Relaxed structures from a DFT study of Mo on W's site in free-standing monolayer WSSe (Janus 2H)

They can include metastable forms and reference structures, such as a clean host or a free molecule. Learned potentials proposed many of the starting structures, and made any amorphous part.

A slab (MoS36Se36W35, charge +2, net moment 2 μB), relaxed in r2SCAN+rVV10:
108
Lattice="19.4011 0 0 -9.7005 16.8018 0 0 0 19" pbc="T T F"
Se 0.001 1.867 7.892
Se 3.232 1.864 7.893
Se 6.464 1.864 7.887
Se 9.698 1.869 7.884
Se 12.939 1.868 7.884
Se 16.173 1.863 7.89
Se -1.614 4.667 7.887
Se 1.616 4.663 7.889
Se 4.847 4.666 7.888
Se 8.085 4.669 7.885
Se 11.317 4.665 7.884
Se 14.55 4.667 7.885
Se -3.234 7.463 7.884
Se -0.003 7.467 7.885
Se 3.235 7.467 7.886
Se 6.467 7.465 7.886
Se 9.698 7.47 7.885
Se 12.935 7.469 7.885
Se -4.853 10.268 7.884
Se -1.615 10.268 7.883
Se 1.617 10.264 7.883
Se 4.848 10.269 7.884
Se 8.086 10.272 7.886
Se 11.316 10.267 7.886
Se -6.463 13.069 7.886
Se -3.233 13.065 7.883
Se -0.002 13.069 7.882
Se 3.236 13.069 7.882
Se 6.468 13.067 7.886
Se 9.7 13.074 7.89
Se -8.08 15.864 7.892
Se -4.852 15.867 7.886
Se -1.616 15.87 7.883
Se 1.617 15.866 7.882
Se 4.85 15.87 7.885
Se 8.091 15.87 7.89
Mo 0.008 0 9.586
W 9.705 0.003 9.582
W 12.928 0.003 9.583
W -1.615 2.803 9.59
W 1.614 2.796 9.592
W 4.854 2.801 9.588
W 8.078 2.803 9.584
W 11.318 2.794 9.583
W 14.558 2.802 9.585
W 0.005 5.604 9.587
W 3.228 5.602 9.587
W 6.466 5.595 9.586
W 9.705 5.604 9.584
W 12.929 5.603 9.584
W 16.167 5.595 9.585
W -4.846 8.404 9.584
W -1.623 8.403 9.584
W 1.616 8.395 9.584
W 4.855 8.404 9.584
W 8.079 8.406 9.585
W 11.316 8.396 9.585
W -3.233 11.195 9.583
W 0.005 11.204 9.582
W 3.228 11.204 9.582
W 6.466 11.196 9.584
W 9.705 11.206 9.587
W 12.93 11.203 9.585
W -8.078 13.997 9.59
W -4.843 14.002 9.585
W -1.621 14.004 9.582
W 1.617 13.996 9.581
W 4.854 14.004 9.583
W 8.077 14.008 9.589
W -6.47 16.797 9.591
W -3.233 16.795 9.585
W 6.471 16.791 9.588
S -0.002 1.872 11.118
S 3.235 1.865 11.117
S 6.468 1.862 11.115
S 9.698 1.868 11.111
S 12.938 1.868 11.112
S 16.171 1.861 11.114
S -1.614 4.671 11.116
S 1.616 4.667 11.117
S 4.847 4.668 11.116
S 8.087 4.669 11.113
S 11.317 4.663 11.112
S 14.548 4.668 11.113
S -3.234 7.464 11.113
S -0.004 7.47 11.114
S 3.236 7.47 11.113
S 6.467 7.465 11.113
S 9.697 7.47 11.113
S 12.936 7.469 11.112
S -4.852 10.268 11.112
S -1.613 10.269 11.111
S 1.616 10.264 11.111
S 4.846 10.27 11.113
S 8.086 10.271 11.114
S 11.317 10.264 11.114
S -6.459 13.066 11.116
S -3.231 13.063 11.113
S -0.002 13.069 11.11
S 3.235 13.069 11.111
S 6.464 13.064 11.113
S 9.698 13.073 11.116
S -8.076 15.859 11.118
S -4.849 15.866 11.117
S -1.612 15.869 11.112
S 1.616 15.864 11.111
S 4.845 15.869 11.113
S 8.084 15.867 11.116

A slab (MoS36Se36W35, charge +1, net moment 1 μB), relaxed in r2SCAN+rVV10:
108
Lattice="19.4011 0 0 -9.7005 16.8018 0 0 0 19" pbc="T T F"
Se -0.001 1.866 7.888
Se 3.231 1.867 7.891
Se 6.468 1.866 7.887
Se 9.699 1.866 7.885
Se 12.936 1.869 7.884
Se 16.174 1.864 7.888
Se -1.616 4.67 7.886
Se 1.619 4.667 7.887
Se 4.848 4.665 7.887
Se 8.084 4.669 7.886
Se 11.32 4.666 7.885
Se 14.55 4.665 7.885
Se -3.231 7.467 7.885
Se -0.001 7.467 7.885
Se 3.234 7.47 7.886
Se 6.47 7.466 7.886
Se 9.699 7.467 7.886
Se 12.934 7.47 7.886
Se -4.852 10.266 7.885
Se -1.616 10.27 7.885
Se 1.619 10.266 7.884
Se 4.849 10.266 7.885
Se 8.085 10.271 7.886
Se 11.319 10.268 7.886
Se -6.465 13.07 7.886
Se -3.231 13.066 7.885
Se -0.002 13.067 7.884
Se 3.233 13.07 7.883
Se 6.468 13.066 7.885
Se 9.699 13.071 7.889
Se -8.08 15.867 7.889
Se -4.851 15.866 7.886
Se -1.616 15.871 7.885
Se 1.619 15.867 7.883
Se 4.848 15.866 7.884
Se 8.085 15.87 7.887
W 3.234 -0.001 9.588
W 12.934 0.005 9.582
W -1.611 2.807 9.586
W 1.608 2.8 9.588
W 4.854 2.797 9.587
W 8.084 2.805 9.585
W 11.314 2.798 9.583
W 14.557 2.797 9.584
W 0.005 5.6 9.585
W 3.234 5.606 9.585
W 6.462 5.598 9.585
W 9.706 5.598 9.585
W 12.935 5.605 9.584
W 16.163 5.599 9.584
W -4.845 8.398 9.584
W -1.616 8.406 9.584
W 1.613 8.399 9.584
W 4.855 8.398 9.585
W 8.084 8.407 9.585
W 11.313 8.399 9.585
W -6.466 11.206 9.585
W -3.237 11.198 9.584
W 0.005 11.199 9.583
W 3.233 11.206 9.583
W 6.462 11.198 9.584
W 9.705 11.2 9.586
W -8.083 14.001 9.587
W -4.843 13.998 9.585
W -1.616 14.006 9.583
W 1.612 13.999 9.582
W 4.853 13.998 9.583
W 8.08 14.01 9.586
Mo -9.696 16.799 9.581
W -3.237 16.799 9.585
W 0.005 16.799 9.583
W 6.464 16.794 9.585
S -0.003 1.87 11.116
S 3.231 1.868 11.116
S 6.47 1.864 11.116
S 9.699 1.865 11.114
S 12.935 1.869 11.114
S 16.174 1.863 11.114
S -1.617 4.673 11.115
S 1.62 4.669 11.116
S 4.848 4.665 11.117
S 8.085 4.67 11.116
S 11.321 4.665 11.115
S 14.549 4.665 11.115
S -3.23 7.466 11.115
S -0.003 7.467 11.115
S 3.234 7.472 11.116
S 6.47 7.466 11.116
S 9.698 7.466 11.116
S 12.935 7.47 11.115
S -4.852 10.266 11.115
S -1.616 10.271 11.115
S 1.62 10.267 11.114
S 4.847 10.266 11.115
S 8.084 10.272 11.116
S 11.321 10.267 11.116
S -6.463 13.07 11.116
S -3.228 13.066 11.115
S -0.002 13.066 11.114
S 3.233 13.071 11.114
S 6.467 13.065 11.115
S 9.698 13.07 11.115
S -8.075 15.864 11.116
S -4.849 15.864 11.116
S -1.615 15.871 11.115
S 1.62 15.866 11.113
S 4.845 15.865 11.113
S 8.079 15.869 11.115

A slab (MoS36Se36W35), relaxed in r2SCAN+rVV10:
108
Lattice="19.4011 0 0 -9.7005 16.8018 0 0 0 19" pbc="T T F"
Se 0 1.867 7.89
Se 3.23 1.864 7.89
Se 6.466 1.866 7.887
Se 9.701 1.867 7.886
Se 12.936 1.867 7.886
Se 16.172 1.864 7.89
Se -1.616 4.668 7.887
Se 1.617 4.668 7.887
Se 4.85 4.666 7.887
Se 8.084 4.667 7.886
Se 11.318 4.667 7.886
Se 14.552 4.665 7.886
Se -3.233 7.467 7.885
Se 0.001 7.468 7.885
Se 3.234 7.467 7.885
Se 6.468 7.467 7.886
Se 9.701 7.467 7.886
Se 12.934 7.467 7.886
Se -4.85 10.267 7.885
Se -1.616 10.267 7.885
Se 1.617 10.267 7.885
Se 4.851 10.267 7.885
Se 8.085 10.268 7.887
Se 11.317 10.268 7.887
Se -6.465 13.067 7.887
Se -3.232 13.067 7.885
Se 0 13.068 7.885
Se 3.233 13.067 7.885
Se 6.466 13.067 7.886
Se 9.701 13.072 7.89
Se -8.083 15.868 7.89
Se -4.849 15.867 7.887
Se -1.616 15.868 7.885
Se 1.617 15.868 7.885
Se 4.85 15.867 7.886
Se 8.084 15.868 7.89
Mo 0.001 0 9.582
W 6.469 -0.001 9.584
W 9.701 0 9.583
W 12.934 -0.001 9.584
W -1.612 2.802 9.587
W 1.613 2.802 9.587
W 4.849 2.799 9.585
W 8.084 2.8 9.584
W 11.318 2.8 9.584
W 14.553 2.799 9.585
W -3.233 5.601 9.584
W 0.001 5.603 9.584
W 3.235 5.601 9.584
W 6.467 5.6 9.584
W 9.701 5.6 9.584
W 12.935 5.6 9.584
W -4.85 8.401 9.584
W -1.616 8.401 9.583
W 1.617 8.401 9.583
W 4.851 8.401 9.584
W 8.085 8.401 9.584
W 11.318 8.401 9.584
W -6.466 11.2 9.584
W -3.233 11.201 9.583
W 0 11.201 9.583
W 3.234 11.2 9.583
W 6.467 11.2 9.584
W 9.701 11.202 9.585
W -8.079 14.004 9.587
W -4.848 14 9.584
W -1.616 14.001 9.583
W 1.617 14.001 9.583
W 4.849 14 9.584
W 8.08 14.004 9.587
W -6.467 16.796 9.587
W 6.468 16.796 9.587
S 0 1.872 11.115
S 3.231 1.865 11.114
S 6.467 1.866 11.114
S 9.701 1.866 11.114
S 12.935 1.866 11.114
S 16.171 1.865 11.114
S -1.616 4.67 11.114
S 1.617 4.671 11.114
S 4.851 4.667 11.114
S 8.084 4.667 11.114
S 11.318 4.667 11.114
S 14.552 4.667 11.114
S -3.233 7.468 11.113
S 0.001 7.469 11.114
S 3.234 7.468 11.114
S 6.468 7.467 11.114
S 9.701 7.467 11.114
S 12.935 7.467 11.114
S -4.849 10.267 11.114
S -1.616 10.268 11.113
S 1.617 10.268 11.113
S 4.85 10.267 11.114
S 8.084 10.268 11.114
S 11.318 10.268 11.114
S -6.463 13.066 11.115
S -3.231 13.067 11.114
S 0 13.067 11.113
S 3.232 13.067 11.113
S 6.464 13.066 11.114
S 9.701 13.071 11.114
S -8.078 15.865 11.115
S -4.847 15.866 11.115
S -1.615 15.867 11.114
S 1.617 15.867 11.113
S 4.847 15.866 11.114
S 8.079 15.865 11.115

A slab (MoS36Se36W35), relaxed in HSE06:
108
Lattice="19.3317 0 0 -9.6658 16.7417 0 0 0 19" pbc="T T F"
Se 0 1.856 7.896
Se 3.218 1.857 7.894
Se 6.442 1.86 7.891
Se 9.666 1.861 7.89
Se 12.889 1.86 7.891
Se 16.114 1.859 7.894
Se 4.831 4.648 7.891
Se 14.499 4.649 7.891
Se -1.611 4.651 7.891
Se 1.61 4.65 7.891
Se 8.054 4.65 7.89
Se 11.276 4.65 7.89
Se -3.222 7.441 7.89
Se 0 7.441 7.889
Se 3.222 7.44 7.889
Se 6.444 7.44 7.89
Se 9.665 7.441 7.89
Se 12.887 7.441 7.89
Se -4.833 10.231 7.889
Se -1.611 10.231 7.889
Se 1.612 10.231 7.889
Se 4.833 10.231 7.889
Se 8.055 10.233 7.891
Se 11.275 10.232 7.891
Se -6.443 13.021 7.891
Se -3.221 13.021 7.889
Se 0.001 13.021 7.889
Se 3.222 13.021 7.889
Se 6.444 13.022 7.891
Se 9.667 13.026 7.894
Se -8.057 15.813 7.896
Se -4.832 15.811 7.891
Se -1.611 15.812 7.89
Se 1.611 15.812 7.89
Se 4.833 15.811 7.891
Se 8.06 15.813 7.896
Mo 0.001 0 9.582
W 6.445 0 9.584
W 9.666 0 9.583
W 12.888 0 9.584
W -1.605 2.791 9.586
W 1.606 2.79 9.586
W 4.831 2.789 9.585
W 8.054 2.79 9.583
W 11.277 2.79 9.583
W 14.5 2.79 9.585
W -3.223 5.581 9.583
W -0.001 5.582 9.583
W 3.222 5.58 9.583
W 6.443 5.58 9.583
W 9.665 5.581 9.583
W 12.888 5.58 9.583
W -4.833 8.371 9.583
W -1.611 8.371 9.582
W 1.611 8.371 9.582
W 4.833 8.371 9.583
W 8.055 8.371 9.583
W 11.276 8.371 9.583
W -6.444 11.16 9.583
W -3.222 11.16 9.582
W 0 11.161 9.582
W 3.222 11.161 9.583
W 6.444 11.161 9.584
W 9.665 11.164 9.585
W -8.051 13.955 9.587
W -4.831 13.95 9.583
W -1.61 13.951 9.583
W 1.611 13.951 9.583
W 4.832 13.951 9.583
W 8.053 13.956 9.587
W -6.445 16.736 9.587
W 6.446 16.737 9.586
S 0 1.861 11.109
S 3.219 1.858 11.111
S 6.443 1.86 11.11
S 9.666 1.86 11.109
S 12.888 1.86 11.11
S 16.113 1.858 11.11
S 4.832 4.65 11.11
S -1.611 4.653 11.11
S 1.61 4.653 11.11
S 8.054 4.65 11.109
S 11.276 4.65 11.109
S 14.499 4.65 11.11
S -3.222 7.441 11.109
S 0 7.442 11.109
S 3.222 7.441 11.109
S 6.443 7.441 11.109
S 9.665 7.441 11.109
S 12.887 7.441 11.109
S -4.832 10.231 11.109
S -1.61 10.231 11.108
S 1.611 10.231 11.108
S 4.832 10.231 11.109
S 8.055 10.232 11.11
S 11.276 10.231 11.11
S -6.441 13.02 11.11
S -3.22 13.02 11.109
S 0.001 13.021 11.109
S 3.221 13.021 11.109
S 6.442 13.021 11.11
S 9.666 13.025 11.111
S -8.053 15.81 11.109
S -4.83 15.809 11.11
S -1.61 15.811 11.109
S 1.611 15.811 11.109
S 4.831 15.81 11.11
S 8.054 15.811 11.108

A slab (MoS36Se36W35, charge -1, net moment 1 μB), relaxed in r2SCAN+rVV10:
108
Lattice="19.4011 0 0 -9.7005 16.8018 0 0 0 19" pbc="T T F"
Se 0 1.866 7.896
Se 3.232 1.865 7.89
Se 6.467 1.866 7.889
Se 9.701 1.867 7.886
Se 12.934 1.867 7.89
Se 16.17 1.865 7.89
Se -1.615 4.667 7.889
Se 1.617 4.667 7.89
Se 4.85 4.666 7.889
Se 8.084 4.667 7.888
Se 11.317 4.667 7.888
Se 14.551 4.666 7.889
Se -3.232 7.467 7.887
Se 0.001 7.468 7.885
Se 3.234 7.468 7.888
Se 6.468 7.468 7.886
Se 9.701 7.468 7.888
Se 12.935 7.467 7.886
Se -4.848 10.268 7.887
Se -1.616 10.268 7.886
Se 1.618 10.268 7.885
Se 4.85 10.268 7.888
Se 8.085 10.268 7.889
Se 11.318 10.269 7.889
Se -6.466 13.069 7.89
Se -3.231 13.067 7.884
Se 0.001 13.068 7.886
Se 3.233 13.067 7.885
Se 6.467 13.068 7.89
Se 9.701 13.071 7.89
Se -8.084 15.869 7.896
Se -4.849 15.868 7.89
Se -1.616 15.867 7.887
Se 1.617 15.868 7.888
Se 4.85 15.867 7.89
Se 8.084 15.868 7.897
Mo 0.002 -0.001 9.59
W 3.237 0.001 9.587
W 9.701 0.002 9.584
W 12.933 -0.001 9.584
W 16.163 0.002 9.588
W -1.62 2.803 9.588
W 1.62 2.802 9.588
W 4.847 2.798 9.586
W 8.086 2.8 9.583
W 11.315 2.8 9.583
W 14.555 2.798 9.586
W -3.232 5.602 9.583
W 0.001 5.607 9.585
W 3.234 5.602 9.584
W 6.468 5.603 9.583
W 9.701 5.6 9.584
W 12.933 5.603 9.583
W -4.851 8.4 9.584
W -1.613 8.402 9.582
W 1.615 8.402 9.582
W 4.853 8.4 9.584
W 8.082 8.399 9.583
W 11.32 8.399 9.583
W -6.464 11.201 9.583
W -3.231 11.203 9.582
W 0.001 11.201 9.583
W 3.232 11.203 9.582
W 6.467 11.2 9.584
W 9.701 11.206 9.586
W -8.083 13.998 9.587
W -4.843 13.998 9.585
W -1.617 13.999 9.582
W 1.618 13.999 9.582
W 4.845 13.998 9.585
W 8.084 13.998 9.588
W -3.231 16.8 9.584
S 0 1.878 11.113
S 3.233 1.866 11.115
S 6.468 1.866 11.111
S 9.7 1.867 11.112
S 12.933 1.867 11.111
S 16.169 1.866 11.116
S -1.616 4.672 11.112
S 1.618 4.671 11.112
S 4.851 4.668 11.11
S 8.083 4.667 11.11
S 11.318 4.667 11.111
S 14.551 4.669 11.11
S -3.231 7.469 11.11
S 0.001 7.471 11.112
S 3.233 7.469 11.11
S 6.468 7.467 11.112
S 9.701 7.468 11.111
S 12.935 7.467 11.112
S -4.847 10.268 11.11
S -1.616 10.268 11.109
S 1.617 10.268 11.11
S 4.849 10.268 11.11
S 8.084 10.267 11.11
S 11.319 10.267 11.11
S -6.462 13.066 11.111
S -3.229 13.066 11.112
S 0.001 13.068 11.11
S 3.23 13.066 11.112
S 6.464 13.065 11.112
S 9.702 13.069 11.115
S -8.073 15.862 11.113
S -4.845 15.866 11.111
S -1.615 15.866 11.11
S 1.616 15.866 11.11
S 4.846 15.866 11.112
S 8.074 15.863 11.113

A slab (MoS36Se36W35, charge -2), relaxed in r2SCAN+rVV10:
108
Lattice="19.4011 0 0 -9.7005 16.8018 0 0 0 19" pbc="T T F"
Se -0.001 1.866 7.894
Se 3.23 1.866 7.883
Se 6.466 1.87 7.895
Se 9.699 1.868 7.88
Se 12.932 1.87 7.895
Se 16.168 1.866 7.883
Se -1.616 4.666 7.896
Se 1.613 4.666 7.896
Se 4.851 4.667 7.895
Se 8.083 4.668 7.888
Se 11.315 4.668 7.888
Se 14.547 4.667 7.895
Se -3.233 7.47 7.894
Se -0.002 7.47 7.879
Se 3.23 7.471 7.893
Se 6.465 7.468 7.88
Se 9.699 7.468 7.888
Se 12.933 7.468 7.88
Se -4.849 10.269 7.894
Se -1.618 10.269 7.886
Se 1.614 10.269 7.886
Se 4.846 10.269 7.893
Se 8.084 10.267 7.895
Se 11.314 10.267 7.895
Se -6.469 13.072 7.896
Se -3.234 13.068 7.879
Se -0.001 13.068 7.886
Se 3.231 13.068 7.879
Se 6.466 13.072 7.896
Se 9.699 13.071 7.883
Se -8.087 15.87 7.894
Se -4.855 15.868 7.896
Se -1.617 15.866 7.893
Se 1.614 15.866 7.893
Se 4.852 15.868 7.896
Se 8.084 15.87 7.894
Mo -0.002 0.001 9.589
W 3.229 0.014 9.587
W 6.466 0 9.585
W 9.699 0.014 9.585
W 12.931 -0.001 9.586
W 16.17 0.014 9.588
W 1.624 2.791 9.587
W 4.835 2.793 9.587
W 8.096 2.8 9.583
W 11.302 2.8 9.583
W 14.563 2.793 9.588
W 17.774 2.791 9.588
W -3.235 5.603 9.586
W -0.002 5.619 9.586
W 3.232 5.603 9.585
W 6.472 5.614 9.583
W 9.699 5.601 9.585
W 12.926 5.614 9.583
W -1.604 8.402 9.582
W 1.601 8.402 9.582
W 4.86 8.395 9.585
W 8.075 8.39 9.583
W 11.323 8.39 9.583
W 14.538 8.395 9.586
W -6.467 11.202 9.585
W -3.227 11.214 9.582
W -0.002 11.202 9.583
W 3.224 11.214 9.582
W 6.464 11.202 9.585
W 9.699 11.218 9.587
W -4.836 13.993 9.586
W -1.625 13.989 9.582
W 1.622 13.989 9.582
W 4.833 13.993 9.586
W 8.095 13.999 9.587
W 11.303 13.999 9.587
S -0.001 1.877 11.111
S 3.231 1.867 11.121
S 6.468 1.87 11.106
S 9.699 1.869 11.117
S 12.93 1.87 11.107
S 16.167 1.867 11.121
S -1.616 4.669 11.107
S 1.613 4.669 11.107
S 4.852 4.669 11.106
S 8.082 4.668 11.109
S 11.316 4.668 11.11
S 14.546 4.669 11.107
S -3.232 7.472 11.106
S -0.001 7.473 11.118
S 3.229 7.472 11.106
S 6.466 7.468 11.117
S 9.699 7.469 11.109
S 12.932 7.468 11.118
S -4.847 10.269 11.106
S -1.618 10.269 11.109
S 1.615 10.269 11.109
S 4.844 10.269 11.106
S 8.083 10.265 11.106
S 11.315 10.265 11.106
S -6.467 13.07 11.107
S -3.231 13.066 11.118
S -0.002 13.068 11.109
S 3.228 13.066 11.118
S 6.464 13.07 11.107
S 9.699 13.07 11.121
S -8.077 15.865 11.111
S -4.852 15.867 11.107
S -1.616 15.865 11.106
S 1.613 15.865 11.106
S 4.849 15.867 11.107
S 8.074 15.864 11.111

A slab (MoS36Se36W35), relaxed in rev-vdW-DF2:
108
Lattice="19.4273 0 0 -9.7137 16.8245 0 0 0 19" pbc="T T F"
Se 0 1.87 7.875
Se 3.234 1.867 7.876
Se 6.474 1.869 7.872
Se 9.714 1.87 7.871
Se 12.953 1.869 7.872
Se 16.193 1.867 7.876
Se -1.619 4.675 7.872
Se 1.619 4.675 7.872
Se 4.856 4.672 7.872
Se 8.095 4.673 7.872
Se 11.333 4.673 7.872
Se 14.571 4.672 7.872
Se -3.238 7.478 7.871
Se 0 7.478 7.87
Se 3.238 7.478 7.871
Se 6.476 7.477 7.872
Se 9.714 7.478 7.872
Se 12.951 7.477 7.872
Se -4.857 10.281 7.871
Se -1.619 10.282 7.87
Se 1.619 10.282 7.87
Se 4.857 10.281 7.871
Se 8.095 10.283 7.872
Se 11.332 10.283 7.872
Se -6.475 13.085 7.872
Se -3.237 13.085 7.871
Se 0 13.086 7.87
Se 3.237 13.085 7.87
Se 6.474 13.085 7.872
Se 9.714 13.09 7.876
Se -8.094 15.89 7.875
Se -4.856 15.889 7.872
Se -1.619 15.89 7.871
Se 1.619 15.89 7.871
Se 4.856 15.889 7.872
Se 8.094 15.89 7.875
Mo 0 0 9.585
W 6.477 0 9.587
W 9.714 0 9.586
W 12.95 0 9.586
W -1.614 2.806 9.59
W 1.614 2.807 9.59
W 4.855 2.803 9.588
W 8.094 2.804 9.587
W 11.333 2.804 9.586
W 14.572 2.803 9.588
W -3.238 5.609 9.587
W 0 5.611 9.587
W 3.238 5.609 9.587
W 6.476 5.608 9.587
W 9.714 5.608 9.587
W 12.952 5.608 9.587
W -4.857 8.412 9.586
W -1.619 8.413 9.586
W 1.619 8.413 9.586
W 4.857 8.412 9.586
W 8.095 8.413 9.587
W 11.332 8.413 9.587
W -6.475 11.215 9.587
W -3.238 11.216 9.586
W 0 11.216 9.585
W 3.237 11.216 9.586
W 6.475 11.215 9.587
W 9.714 11.218 9.588
W -8.091 14.023 9.59
W -4.855 14.019 9.587
W -1.619 14.02 9.586
W 1.618 14.02 9.586
W 4.855 14.019 9.586
W 8.09 14.023 9.59
W -6.476 16.819 9.59
W 6.476 16.819 9.59
S 0 1.875 11.13
S 3.235 1.868 11.129
S 6.476 1.869 11.129
S 9.714 1.869 11.128
S 12.952 1.869 11.128
S 16.192 1.868 11.129
S -1.619 4.677 11.129
S 1.619 4.677 11.129
S 4.857 4.673 11.129
S 8.095 4.673 11.128
S 11.333 4.673 11.128
S 14.571 4.673 11.129
S -3.238 7.478 11.128
S 0 7.479 11.128
S 3.238 7.479 11.128
S 6.476 7.478 11.128
S 9.714 7.478 11.128
S 12.952 7.478 11.128
S -4.856 10.281 11.128
S -1.619 10.282 11.127
S 1.619 10.282 11.127
S 4.856 10.281 11.128
S 8.095 10.282 11.129
S 11.333 10.282 11.129
S -6.472 13.084 11.129
S -3.236 13.085 11.128
S 0 13.085 11.127
S 3.236 13.085 11.128
S 6.472 13.084 11.129
S 9.713 13.089 11.129
S -8.089 15.887 11.13
S -4.854 15.888 11.129
S -1.618 15.889 11.128
S 1.618 15.889 11.128
S 4.853 15.888 11.129
S 8.089 15.887 11.129
